Relaxed surfaces of FeCd3Se4 (Pmm2)

Miller indices refer to the conventional cell with roughly a = 4.2 Å, b = 8.5 Å, c = 6.0 Å. A slab's termination, or an adsorbate's site, needn't be the most stable one. Unless it was free, the lattice is the bulk crystal's, which may come from another functional.

A (010) slab (12 Cd, 4 Fe and 16 Se atoms), relaxed in r2SCAN with the first 16 atoms held:
32
Lattice="5.9364 0 0 0 8.5487 0 0 0 29.2995" pbc="T T F"
Fe 0.016 0 11.477
Se 4.705 2.137 11.477
Fe 0.016 4.274 11.477
Se 4.705 6.412 11.477
Se 1.439 0 13.494
Cd 3.008 2.137 13.536
Se 1.439 4.274 13.494
Cd 3.008 6.412 13.536
Cd 0.06 0 15.764
Se 4.43 2.137 15.764
Cd 0.06 4.274 15.764
Se 4.43 6.412 15.764
Se 1.439 0 18.034
Cd 3.008 2.137 17.992
Se 1.439 4.274 18.034
Cd 3.008 6.412 17.992
Se 4.34 2.137 6.977
Se 4.34 6.412 6.977
Cd 5.597 0 7.696
Cd 5.597 4.274 7.696
Cd 3.095 2.137 9.292
Cd 3.095 6.412 9.292
Se 1.513 0 9.518
Se 1.513 4.274 9.518
Fe 0.087 0 20.127
Se 4.706 2.137 20.052
Fe 0.087 4.274 20.127
Se 4.706 6.412 20.052
Cd 2.567 2.137 21.543
Cd 2.567 6.412 21.543
Se 1.284 0 22.246
Se 1.284 4.274 22.246

A (110) slab (24 Cd, 8 Fe and 32 Se atoms), relaxed in r2SCAN:
64
Lattice="9.5803 0 0 0 11.8729 0 0 0 29.6814" pbc="T T F"
Se 4.871 1.171 6.794
Se 7.602 4.995 8.001
Se 8.042 10.024 8.112
Cd 3.323 2.127 8.456
Cd 6.016 11.723 8.621
Se 1.397 7.09 8.826
Cd 8.35 7.416 8.917
Se 0.832 1.403 9.322
Cd 5.605 5.383 9.534
Cd 1.848 9.466 9.47
Fe 9.218 11.227 9.691
Cd 8.509 3.337 9.819
Se 3.43 4.205 10.144
Se 3.827 10.866 10.287
Se 6.713 1.555 10.792
Fe 1.835 5.985 10.938
Se 6.529 7.446 10.96
Fe 1.889 0.286 11.252
Se 0.014 4.642 11.899
Se 0.131 10.519 11.925
Cd 4.759 2.851 12.03
Cd 4.709 9.052 12.001
Cd 7.633 0.169 12.832
Se 2.89 7.233 12.816
Cd 7.575 6.027 12.911
Se 2.848 1.401 13.179
Cd 0.944 3.142 13.841
Se 5.631 4.503 13.936
Cd 1.084 8.807 13.885
Se 5.676 10.603 13.939
Fe 3.797 5.944 14.728
Se 8.625 1.595 14.836
Se 8.584 7.531 14.845
Fe 3.831 0.008 14.953
Se 1.952 4.667 15.742
Se 1.997 10.439 15.746
Cd 6.544 2.87 15.797
Cd 6.684 9.079 15.841
Se 4.78 7.337 16.502
Cd 0.053 0.09 16.77
Cd 9.576 6.105 16.849
Se 4.738 1.296 16.865
Cd 2.919 3.115 17.68
Cd 2.869 8.787 17.652
Se 7.497 4.583 17.757
Se 7.615 10.578 17.782
Fe 5.739 6.222 18.429
Fe 5.793 0.048 18.743
Se 1.099 1.51 18.722
Se 0.915 7.492 18.889
Se 3.801 4.93 19.394
Se 4.198 10.142 19.538
Cd 8.699 9.273 19.862
Fe 7.99 5.291 19.99
Cd 2.023 11.319 20.147
Cd 5.78 3.529 20.211
Se 6.796 7.339 20.359
Cd 8.859 1.48 20.765
Se 6.231 1.153 20.855
Cd 1.612 5.786 21.061
Cd 4.305 8.063 21.226
Se 9.166 4.088 21.569
Se 0.026 10.932 21.68
Se 2.757 7.108 22.887

A (010) slab (12 Cd, 4 Fe and 16 Se atoms), relaxed in r2SCAN with the first 16 atoms held:
32
Lattice="5.9364 0 0 0 8.5487 0 0 0 29.5105" pbc="T T F"
Cd 0.06 0 11.477
Se 4.43 2.137 11.477
Cd 0.06 4.274 11.477
Se 4.43 6.412 11.477
Se 1.439 0 13.747
Cd 3.008 2.137 13.705
Se 1.439 4.274 13.747
Cd 3.008 6.412 13.705
Fe 0.016 0 15.764
Se 4.705 2.137 15.764
Fe 0.016 4.274 15.764
Se 4.705 6.412 15.764
Se 1.439 0 17.781
Cd 3.008 2.137 17.823
Se 1.439 4.274 17.781
Cd 3.008 6.412 17.823
Se 4.714 2.137 7.044
Se 4.714 6.412 7.044
Fe 5.565 0 7.768
Fe 5.565 4.274 7.768
Cd 3.128 2.137 9.147
Cd 3.128 6.412 9.147
Se 1.519 0 9.246
Se 1.519 4.274 9.246
Se 4.475 2.137 20.017
Se 4.475 6.412 20.017
Cd 0.115 0 20.12
Cd 0.115 4.274 20.12
Cd 2.581 2.137 21.781
Cd 2.581 6.412 21.781
Se 1.321 0 22.462
Se 1.321 4.274 22.462

A (100) slab (18 Cd, 6 Fe and 24 Se atoms), relaxed in r2SCAN with the first 16 atoms held:
48
Lattice="5.9364 0 0 0 17.1478 0 0 0 25.0659" pbc="T T F"
Se 4.705 0 11.464
Cd 3.008 2.059 11.464
Se 4.43 4.287 11.464
Cd 3.008 6.515 11.464
Se 4.705 8.574 11.464
Cd 3.008 10.633 11.464
Se 4.43 12.861 11.464
Cd 3.008 15.089 11.464
Fe 0.016 0 13.602
Se 1.439 2.017 13.602
Cd 0.06 4.287 13.602
Se 1.439 6.557 13.602
Fe 0.016 8.574 13.602
Se 1.439 10.591 13.602
Cd 0.06 12.861 13.602
Se 1.439 15.13 13.602
Se 4.627 4.287 6.952
Se 4.627 12.861 6.952
Se 4.79 0 7.13
Se 4.79 8.574 7.13
Cd 3.453 2.136 7.731
Cd 3.453 6.438 7.731
Cd 3.453 10.71 7.731
Cd 3.453 15.012 7.731
Cd 0.023 4.287 9.237
Cd 0.023 12.861 9.237
Fe 5.896 0 9.287
Se 1.42 2.017 9.343
Se 1.42 6.557 9.343
Fe 5.896 8.574 9.287
Se 1.42 10.591 9.343
Se 1.42 15.131 9.343
Se 4.641 0 15.672
Se 4.364 4.287 15.725
Se 4.641 8.574 15.672
Se 4.364 12.861 15.725
Cd 2.909 2.047 15.85
Cd 2.909 6.527 15.85
Cd 2.909 10.621 15.85
Cd 2.909 15.101 15.85
Fe 0.512 0 17.267
Fe 0.512 8.574 17.267
Cd 0.399 4.287 17.421
Cd 0.399 12.861 17.421
Se 1.507 2.023 18.081
Se 1.507 6.551 18.081
Se 1.507 10.597 18.081
Se 1.507 15.125 18.081

A (122) slab (30 Cd, 10 Fe and 40 Se atoms), relaxed in r2SCAN with the first 16 atoms held:
80
Lattice="10.4078 0 0 -3.6356 19.7269 0 0 0 23.1323" pbc="T T F"
Se 9.587 1.169 11.429
Se 2.565 11.033 11.429
Cd 6.936 1.171 11.51
Se 2.615 3.736 11.507
Fe 6.888 8.652 11.535
Cd -0.085 11.034 11.51
Se 6.001 13.599 11.507
Fe -0.134 18.515 11.535
Cd -0.034 3.702 11.566
Cd 3.426 6.25 11.594
Se 6.076 6.32 11.553
Cd 3.352 13.566 11.566
Cd 6.812 16.113 11.594
Se -0.946 16.184 11.553
Se -1.053 8.556 11.704
Se 2.333 18.419 11.704
Se 2.617 3.549 7.03
Se 6.082 6.072 7.026
Se 6.003 13.413 7.03
Se -0.94 15.936 7.026
Se -0.892 8.753 7.157
Se 2.494 18.616 7.157
Se 9.489 1.032 7.373
Se 2.468 10.896 7.373
Cd 3.61 5.828 7.749
Cd 6.996 15.691 7.749
Cd 0.179 3.344 7.813
Cd 7.036 8.331 7.802
Cd 3.565 13.208 7.813
Cd 0.015 18.195 7.802
Fe 7.196 0.838 8.008
Fe 0.174 10.702 8.008
Cd 3.379 2.432 9.292
Cd 6.849 5.023 9.319
Cd 6.765 12.295 9.292
Cd -0.173 14.886 9.319
Fe 10.399 0.006 9.365
Se 6.047 2.46 9.358
Se -0.909 5.038 9.432
Se 2.584 7.533 9.432
Cd -0.077 7.584 9.373
Fe 3.377 9.87 9.365
Se -0.974 12.323 9.358
Se 2.477 14.902 9.432
Cd 3.309 17.448 9.373
Se 5.97 17.396 9.432
Se 5.847 9.797 9.595
Se -1.175 19.661 9.595
Se 2.668 0.063 13.488
Se 6.054 9.926 13.488
Cd 0.019 0.041 13.719
Se 6.136 2.51 13.658
Se -0.89 5.092 13.672
Fe -0.1 7.431 13.748
Cd 3.405 9.904 13.719
Se -0.886 12.373 13.658
Se 2.496 14.956 13.672
Fe 3.286 17.295 13.748
Cd 3.487 2.599 13.771
Cd 6.836 5.055 13.808
Se 2.385 7.403 13.757
Cd 6.873 12.462 13.771
Cd -0.186 14.918 13.808
Se 5.771 17.267 13.757
Fe 3.623 5.869 15.148
Fe 7.009 15.733 15.148
Cd 7.091 8.326 15.235
Cd 0.069 18.19 15.235
Cd 7.272 0.86 15.314
Cd 0.242 3.457 15.337
Cd 0.251 10.724 15.314
Cd 3.628 13.321 15.337
Se -0.814 8.436 15.846
Se 2.572 18.299 15.846
Se 9.736 1.147 16.011
Se 2.726 3.816 15.975
Se 5.846 6.18 15.97
Se 2.714 11.01 16.011
Se 6.112 13.679 15.975
Se -1.176 16.044 15.97
